Relaxed structures: C2/c V2Se9(110) on Pnma Sb2S3(100)

2 cells of V2Se9(110) on 3 of Sb2S3(100), with [1-12] along [001]; the film is strained by +0.5% and −3.6% in the plane and +1.0% along its normal. The learned potential PET-MAD placed the film on the substrate, for up to three pairs of terminations. DFT then relaxed up to 6 Å on each side of the interface, with the rest of the substrate held and the rest of the film rigid, and the same atoms of each slab alone.

The interface (72 S, 48 Sb, 108 Se and 24 V atoms), relaxed in r2SCAN+rVV10:
252
Lattice="0 11.2201 0 -11.5166 0 0 0 0 61.44" pbc="T T F"
S -10.566 2.081 6.862
S -6.727 2.081 6.862
S -2.888 2.081 6.862
Sb -8.645 0.428 7.552
Sb -4.806 0.428 7.552
Sb -0.967 0.428 7.552
S -8.645 4.945 7.603
S -4.807 4.945 7.603
S -0.968 4.945 7.603
S -10.561 9.772 8.679
S -6.722 9.772 8.679
S -2.883 9.772 8.679
Sb -10.565 3.829 8.79
Sb -6.726 3.829 8.79
Sb -2.887 3.829 8.79
Sb -8.642 7.598 9.54
Sb -4.803 7.598 9.54
Sb -0.964 7.598 9.54
S -8.642 1.307 9.822
S -4.803 1.307 9.822
S -0.964 1.307 9.822
S -10.562 6.249 10.574
S -6.724 6.249 10.574
S -2.885 6.249 10.574
Sb -10.568 10.801 10.915
Sb -6.729 10.801 10.915
Sb -2.89 10.801 10.915
S -8.643 9.023 11.591
S -4.805 9.023 11.591
S -0.966 9.023 11.591
S -10.557 3.47 12.593
S -6.718 3.47 12.593
S -2.879 3.47 12.593
Sb -8.637 5.224 13.245
Sb -4.799 5.224 13.245
Sb -0.96 5.224 13.245
S -8.637 0.681 13.517
S -4.799 0.681 13.517
S -0.96 0.681 13.517
S -10.557 6.979 14.366
S -6.718 6.979 14.366
S -2.879 6.979 14.366
Sb -10.557 1.948 14.61
Sb -6.718 1.948 14.61
Sb -2.879 1.948 14.61
Sb -8.637 9.272 15.266
Sb -4.799 9.272 15.266
Sb -0.96 9.272 15.266
S -8.637 4.241 15.511
S -4.799 4.241 15.511
S -0.96 4.241 15.511
S -10.557 10.539 16.36
S -6.718 10.539 16.36
S -2.879 10.539 16.36
Sb -10.557 5.997 16.631
Sb -6.718 5.997 16.631
Sb -2.879 5.997 16.631
S -8.637 7.751 17.284
S -4.799 7.751 17.284
S -0.96 7.751 17.284
S -10.557 2.14 18.314
S -6.718 2.14 18.314
S -2.879 2.14 18.314
Sb -8.637 0.387 18.967
Sb -4.799 0.387 18.967
Sb -0.96 0.387 18.967
S -8.637 4.929 19.238
S -4.799 4.929 19.238
S -0.96 4.929 19.238
S -10.557 9.851 20.087
S -6.718 9.851 20.087
S -2.879 9.851 20.087
Sb -10.557 3.662 20.332
Sb -6.718 3.662 20.332
Sb -2.879 3.662 20.332
Sb -8.637 7.558 20.988
Sb -4.799 7.558 20.988
Sb -0.96 7.558 20.988
S -8.637 1.369 21.233
S -4.799 1.369 21.233
S -0.96 1.369 21.233
S -10.557 6.291 22.081
S -6.718 6.291 22.081
S -2.879 6.291 22.081
Sb -10.557 10.834 22.353
Sb -6.718 10.834 22.353
Sb -2.879 10.834 22.353
S -8.637 9.08 23.005
S -4.799 9.08 23.005
S -0.96 9.08 23.005
S -10.536 3.469 24.08
S -6.672 3.518 24.05
S -2.846 3.451 24.058
Sb -0.906 5.173 24.732
Sb -8.553 5.301 24.739
Sb -4.737 5.372 24.787
S -8.625 0.723 24.961
S -4.779 0.729 24.991
S -0.942 0.671 25.06
S -6.678 7.038 25.699
S -10.567 6.972 25.848
S -2.884 6.94 25.983
Sb -10.55 1.959 26.101
Sb -6.778 2.099 26.076
Sb -2.779 2.127 26.137
Sb -4.8 9.799 26.439
Sb -8.638 9.434 26.619
Sb -1.001 9.416 26.818
S -0.937 4.136 26.973
S -8.591 4.228 26.974
S -4.747 4.208 26.971
S -10.51 10.575 27.845
S -6.713 10.621 27.777
S -2.978 10.566 27.937
Sb -6.746 6.091 28.082
Sb -2.901 5.975 28.243
Sb -10.558 6.182 28.157
S -8.63 7.829 28.666
S -0.956 7.774 28.835
S -4.76 7.594 29.031
Se -1.084 0.828 30.153
Se -0.52 3.883 30.938
Se -7.258 5.816 30.852
Se -6.414 9.525 30.897
Se -5.174 4.796 31.201
V -5.212 7.208 31.405
Se -11.397 10.503 31.386
V -11.17 1.608 31.899
Se -3.551 9.021 32.167
Se -9.305 3.106 32.357
Se -2.375 4.028 32.37
Se -6.267 1.222 32.731
Se -0.437 6.857 32.729
Se -7.903 9.366 32.683
Se -3.986 0.8 32.794
Se -3.361 6.734 32.795
Se -9.748 6.201 32.858
Se -9.2 0.935 33.268
V -11.515 4.433 33.359
V -5.605 10.136 33.353
Se -6.343 7.647 33.597
Se -0.756 1.927 33.843
Se -4.436 3.548 34.934
Se -6.871 4.468 34.902
Se -1.069 10.091 34.912
V -5.125 1.055 35.001
V -10.918 6.619 35.023
Se -10.198 9.116 34.95
Se -10.372 4.221 35.617
Se -1.073 4.846 35.584
Se -4.41 9.914 35.56
Se -6.66 10.393 35.636
Se -7.278 2.357 35.841
Se -1.541 7.959 35.8
Se -2.888 1.732 35.971
Se -8.655 7.247 35.967
Se -10.603 0.75 37.043
Se -4.844 6.36 37.043
V -5.723 3.987 37.137
V -11.482 9.597 37.137
Se -4.647 1.608 37.523
Se -10.405 7.218 37.523
Se -7.79 4.829 38.232
Se -3.641 4.826 38.249
Se -9.399 10.436 38.249
Se -2.032 10.439 38.232
Se -1.023 2.431 38.972
Se -6.781 8.041 38.972
V -11.467 0.056 39.345
V -5.709 5.666 39.345
Se -6.595 3.29 39.439
Se -0.837 8.9 39.439
Se -2.718 2.376 40.586
Se -8.476 7.986 40.586
Se -9.891 1.699 40.66
Se -4.132 7.309 40.66
Se -1.046 5.38 40.847
Se -6.805 10.99 40.847
Se -10.344 4.85 40.902
Se -4.585 10.46 40.902
V -0.469 3.018 41.497
V -6.228 8.627 41.497
Se -1.186 0.51 41.582
Se -4.578 5.175 41.561
Se -6.944 6.12 41.582
Se -10.337 10.785 41.561
Se -5.044 2.078 43.032
Se -10.803 7.688 43.032
Se -7.417 3.023 43.054
V -11.504 5.182 43.127
Se -1.658 8.633 43.054
V -5.745 10.792 43.127
Se -1.627 3.345 43.72
Se -7.386 8.955 43.72
Se -10.925 2.818 43.779
Se -5.166 8.429 43.779
Se -3.503 0.227 44.05
Se -7.848 0.887 43.954
Se -9.262 5.837 44.05
Se -2.09 6.497 43.954
Se -5.409 4.91 45.174
Se -11.168 10.52 45.174
V -6.288 2.536 45.268
V -0.53 8.146 45.268
Se -5.212 0.158 45.653
Se -10.97 5.768 45.653
Se -8.355 3.379 46.362
Se -4.206 3.376 46.38
Se -9.964 8.986 46.38
Se -2.597 8.989 46.362
Se -1.587 0.981 47.103
Se -7.346 6.591 47.103
V -6.274 4.215 47.476
V -0.515 9.826 47.476
Se -7.16 1.84 47.569
Se -1.402 7.45 47.569
Se -3.283 0.926 48.717
Se -9.041 6.536 48.717
Se -10.456 0.248 48.79
Se -4.697 5.858 48.79
Se -10.947 3.381 48.989
Se -5.188 8.991 48.989
Se -1.646 3.982 49.086
Se -7.404 9.592 49.086
V -1.048 1.566 49.625
V -6.806 7.176 49.625
Se -5.125 3.744 49.725
Se -7.504 4.674 49.692
Se -10.883 9.354 49.725
Se -1.746 10.284 49.692
Se -5.423 0.685 50.877
Se -11.182 6.295 50.877
V -0.463 3.688 51.272
V -6.221 9.298 51.272
Se -8.616 1.61 51.643
Se -2.857 7.22 51.643
Se -2.22 1.906 51.817
Se -7.978 7.516 51.817
Se -11.51 1.312 51.894
Se -5.752 6.922 51.894
Se -9.556 4.144 52.096
Se -3.797 9.754 52.096
Se -2.53 4.958 52.433
Se -8.289 10.568 52.433
V -6.526 0.996 52.833
V -0.768 6.606 52.833
Se -6.43 3.343 53.403
Se -0.672 8.953 53.403
Se -11.317 4.307 53.651
Se -5.559 9.918 53.651
Se -5.085 1.871 54.553
Se -10.844 7.481 54.553

The strained slab of C2/c V2Se9(110) alone (108 Se and 24 V atoms), relaxed in r2SCAN+rVV10:
132
Lattice="0 11.2201 0 -11.5166 0 0 0 0 38.4" pbc="T T F"
Se -1.005 0.929 6.855
Se -6.799 6.517 6.885
Se -0.579 4.016 7.775
Se -6.359 9.598 7.792
Se -5.593 4.973 8.11
Se -11.335 10.603 8.096
V -11.153 1.733 8.619
V -5.415 7.319 8.64
Se -9.342 3.303 9.149
Se -3.593 8.883 9.139
Se -2.324 4.074 9.348
Se -8.112 9.68 9.35
Se -6.228 1.279 9.611
Se -0.461 6.906 9.609
Se -3.997 0.69 9.698
Se -9.745 6.326 9.699
Se -9.219 1.06 9.975
Se -3.457 6.651 9.981
V -11.484 4.518 10.197
V -5.744 10.107 10.203
Se -0.837 2.024 10.544
Se -6.573 7.605 10.584
Se -4.432 3.543 11.808
Se -6.828 4.507 11.763
Se -10.188 9.159 11.812
Se -1.068 10.119 11.761
V -5.146 1.051 11.884
V -10.901 6.669 11.884
Se -10.321 4.258 12.442
Se -4.568 9.862 12.446
Se -1.024 4.87 12.457
Se -6.787 10.475 12.463
Se -7.294 2.39 12.679
Se -1.534 8.004 12.677
Se -2.896 1.684 12.851
Se -8.652 7.299 12.853
Se -10.614 0.774 13.908
Se -4.855 6.384 13.908
V -5.734 4.011 14.002
V -11.493 9.621 14.002
Se -4.658 1.632 14.388
Se -10.417 7.242 14.388
Se -3.652 4.85 15.114
Se -7.801 4.853 15.097
Se -9.41 10.46 15.114
Se -2.043 10.463 15.097
Se -1.034 2.455 15.837
Se -6.792 8.065 15.837
V -11.478 0.08 16.21
V -5.72 5.69 16.21
Se -6.606 3.314 16.304
Se -0.848 8.924 16.304
Se -9.902 1.722 17.525
Se -2.729 2.4 17.451
Se -4.143 7.332 17.525
Se -8.487 8.01 17.451
Se -1.057 5.404 17.712
Se -6.816 11.014 17.712
Se -10.354 4.874 17.767
Se -4.596 10.484 17.767
Se -1.197 0.534 18.447
V -0.48 3.041 18.362
Se -4.589 5.198 18.426
Se -6.955 6.144 18.447
V -6.239 8.651 18.362
Se -10.348 10.808 18.426
Se -5.055 2.102 19.897
Se -7.428 3.047 19.919
Se -10.813 7.712 19.897
Se -1.669 8.657 19.919
V -11.514 5.206 19.992
V -5.756 10.816 19.992
Se -10.936 2.842 20.644
Se -1.638 3.369 20.585
Se -5.177 8.452 20.644
Se -7.397 8.979 20.585
Se -7.859 0.911 20.82
Se -2.101 6.521 20.82
Se -3.514 0.251 20.915
Se -9.273 5.861 20.915
Se -5.42 4.934 22.039
Se -11.178 10.544 22.039
V -6.299 2.56 22.133
V -0.541 8.17 22.133
Se -5.223 0.181 22.518
Se -10.981 5.791 22.518
Se -8.366 3.402 23.227
Se -4.217 3.399 23.245
Se -9.975 9.009 23.245
Se -2.608 9.012 23.227
Se -1.598 1.004 23.968
Se -7.357 6.614 23.968
V -6.285 4.239 24.341
V -0.526 9.849 24.341
Se -7.171 1.863 24.435
Se -1.413 7.473 24.435
Se -3.294 0.95 25.582
Se -9.052 6.56 25.582
Se -10.466 0.272 25.655
Se -4.708 5.882 25.655
Se -10.958 3.405 25.854
Se -5.199 9.015 25.854
Se -1.657 4.006 25.951
Se -7.415 9.616 25.951
V -1.058 1.589 26.49
V -6.817 7.199 26.49
Se -5.136 3.768 26.59
Se -7.515 4.698 26.557
Se -10.894 9.377 26.59
Se -1.757 10.308 26.557
Se -5.434 0.709 27.742
Se -11.193 6.319 27.742
V -0.474 3.712 28.137
V -6.232 9.322 28.137
Se -8.627 1.634 28.508
Se -2.868 7.244 28.508
Se -2.231 1.929 28.682
Se -7.989 7.539 28.682
Se -0.004 1.336 28.759
Se -5.763 6.946 28.759
Se -9.567 4.167 28.961
Se -3.808 9.777 28.961
Se -2.542 4.982 29.298
Se -8.3 10.592 29.298
V -6.537 1.02 29.698
V -0.779 6.63 29.698
Se -6.441 3.366 30.268
Se -0.683 8.976 30.268
Se -11.328 4.331 30.516
Se -5.57 9.941 30.516
Se -5.096 1.895 31.419
Se -10.855 7.505 31.419
